Relaxed point defects in ScHf3N (Pmn21)

Each is one defect in a periodic cell, named by the atoms that it adds and removes. Nearby atoms may have rearranged, and its site needn't be the most stable one. Unless it was free, the lattice is the bulk crystal's, which may come from another functional.

Sr in place of one Sc atom (Hf36N12Sc11Sr), relaxed in PBEsol:
60
Lattice="6.387 5.5669 -5.0991 -6.387 5.5669 -5.0991 0 0 15.2972" pbc="T T T"
Hf 0 10.146 -7.586
N 0 8.37 -6.342
Hf -3.134 6.522 -5.103
Sc 0 6.542 -5.096
Hf 3.134 6.522 -5.103
Hf -1.598 9.196 -5.046
Hf 1.598 9.196 -5.046
N -3.195 8.312 -3.807
N 3.195 8.312 -3.807
Sc -3.219 4.615 -2.557
Sc 3.219 4.615 -2.557
Hf 0 4.678 -2.603
Hf 0 10.203 -2.552
Hf -1.581 7.526 -2.504
Hf 1.581 7.526 -2.504
N 0 2.952 -1.312
N 0 8.413 -1.253
Hf -1.618 3.66 0.041
Hf 1.618 3.66 0.041
Hf -3.187 6.512 -0.012
Sc 0 6.544 0.007
Hf 3.187 6.512 -0.012
Sr 0 0.831 0.056
Hf -1.61 9.188 0.05
Hf 1.61 9.188 0.05
N -3.198 8.293 1.297
N 3.198 8.293 1.297
Hf 0 4.624 2.534
Hf 0 10.15 2.486
Hf -1.621 1.979 2.646
Hf 1.621 1.979 2.646
Sc -3.198 4.611 2.557
Sc 3.198 4.611 2.557
Hf -1.594 7.496 2.596
Hf 1.594 7.496 2.596
N 0 8.39 3.841
N 0 2.85 3.853
Sc 0 0.967 5.093
Hf -3.203 6.496 5.094
Sc 0 6.512 5.108
Hf 3.203 6.496 5.094
Hf -1.625 9.106 5.143
Hf 1.625 9.106 5.143
Hf -1.604 3.627 5.159
Hf 1.604 3.627 5.159
N -3.201 8.294 6.403
N 3.201 8.294 6.403
Hf -1.587 1.939 7.702
Hf 1.587 1.939 7.702
Sc -3.201 4.596 7.659
Hf 0 4.616 7.652
Sc 3.201 4.596 7.659
Hf -1.594 7.5 7.703
Hf 1.594 7.5 7.703
N 0 2.828 8.947
Sc 0 0.966 10.217
Hf -1.601 3.617 10.247
Hf 1.601 3.617 10.247
Hf -1.589 1.982 12.79
Hf 1.589 1.982 12.79

Sr in place of one Hf atom (Hf35N12Sc12Sr), relaxed in PBEsol:
60
Lattice="6.387 5.5669 -5.0991 -6.387 5.5669 -5.0991 0 0 15.2972" pbc="T T T"
Hf 0.004 10.179 -7.653
N 0.004 8.388 -6.351
Hf -3.181 6.501 -5.101
Sc 0.004 6.52 -5.09
Hf 3.19 6.501 -5.1
Hf -1.589 9.176 -5.043
Hf 1.598 9.176 -5.043
N -3.204 8.3 -3.791
N 3.212 8.3 -3.791
Hf 0.004 10.184 -2.55
Sc -3.19 4.604 -2.538
Hf 0.004 4.62 -2.527
Sc 3.198 4.604 -2.538
Hf -1.592 7.518 -2.503
Hf 1.6 7.518 -2.503
N 0.004 2.797 -1.267
N 0.004 8.421 -1.259
Sc 0.004 6.575 -0.069
Sc 0.004 0.966 0.026
Hf -1.641 3.567 -0.023
Hf 1.649 3.567 -0.022
Hf -3.154 6.498 0.014
Hf 3.163 6.498 0.014
Hf -1.602 9.2 0.049
Hf 1.61 9.2 0.049
N -3.2 8.315 1.292
N 3.208 8.316 1.292
Sr 0.004 4.786 2.511
Hf 0.004 10.209 2.539
Hf -1.58 1.899 2.616
Hf 1.589 1.899 2.616
Sc -3.251 4.61 2.556
Sc 3.259 4.61 2.556
Hf -1.625 7.617 2.615
Hf 1.634 7.617 2.615
N 0.005 2.712 3.916
N 0.004 8.41 3.856
Hf -3.18 6.519 5.096
Hf 3.189 6.519 5.096
Sc 0.004 0.899 5.157
Hf -1.596 3.581 5.155
Hf 1.604 3.581 5.155
Sc 0.004 6.586 5.185
Hf -1.604 9.212 5.154
Hf 1.612 9.212 5.154
N -3.193 8.311 6.394
N 3.201 8.311 6.394
Hf 0.004 4.622 7.626
Hf -1.581 1.952 7.7
Hf 1.589 1.952 7.7
Sc -3.171 4.626 7.653
Sc 3.179 4.626 7.653
Hf -1.595 7.517 7.704
Hf 1.603 7.517 7.704
N 0.004 2.839 8.944
Sc 0.004 0.97 10.196
Hf -1.599 3.627 10.244
Hf 1.608 3.627 10.244
Hf -1.586 1.935 12.784
Hf 1.595 1.935 12.784

Sr in place of one N atom (Hf36N11Sc12Sr), relaxed in PBEsol:
60
Lattice="6.387 5.5669 -5.0991 -6.387 5.5669 -5.0991 0 0 15.2972" pbc="T T T"
Hf 0 10.201 -7.628
N 0 8.364 -6.385
Hf -3.156 6.506 -5.145
Sc 0 6.514 -5.126
Hf 3.156 6.506 -5.145
Hf -1.575 9.166 -5.076
Hf 1.575 9.166 -5.076
N -3.12 8.344 -3.847
N 3.12 8.344 -3.847
Hf 0 4.615 -2.573
Sc -3.148 4.587 -2.547
Sc 3.148 4.587 -2.547
Hf -1.559 7.475 -2.509
Hf 1.559 7.475 -2.509
Hf 0 10.155 -2.441
N 0 2.83 -1.252
N 0 8.363 -1.233
Sc 0 0.962 0.006
Hf -1.609 3.635 0.045
Hf 1.609 3.635 0.045
Sc 0 6.516 -0.039
Hf -3.226 6.551 -0.005
Hf 3.226 6.551 -0.005
Hf -1.555 9.218 0.077
Hf 1.555 9.218 0.077
N -3.133 8.308 1.325
N 3.133 8.308 1.325
Hf -1.841 1.698 2.387
Hf 1.841 1.698 2.387
Hf 0 4.887 2.381
Sc -3.208 4.587 2.544
Sc 3.208 4.587 2.544
Hf -1.561 7.516 2.609
Hf 1.561 7.516 2.609
Hf 0 10.212 2.587
N 0 8.415 3.874
Sr 0 2.574 3.998
Hf -3.264 6.539 5.088
Sc 0 6.512 5.064
Hf 3.264 6.539 5.088
Hf -1.596 9.209 5.168
Hf 1.596 9.209 5.168
Hf -1.872 3.927 5.272
Hf 1.872 3.927 5.272
Sc 0 0.576 5.438
N -3.192 8.311 6.391
N 3.192 8.311 6.391
Hf 0 4.653 7.609
Hf -1.598 1.987 7.676
Hf 1.598 1.987 7.676
Sc -3.249 4.621 7.715
Sc 3.249 4.621 7.715
Hf -1.575 7.488 7.668
Hf 1.575 7.488 7.668
N 0 2.859 8.928
Sc 0 0.989 10.201
Hf -1.594 3.633 10.244
Hf 1.594 3.633 10.244
Hf -1.584 1.955 12.793
Hf 1.584 1.955 12.793
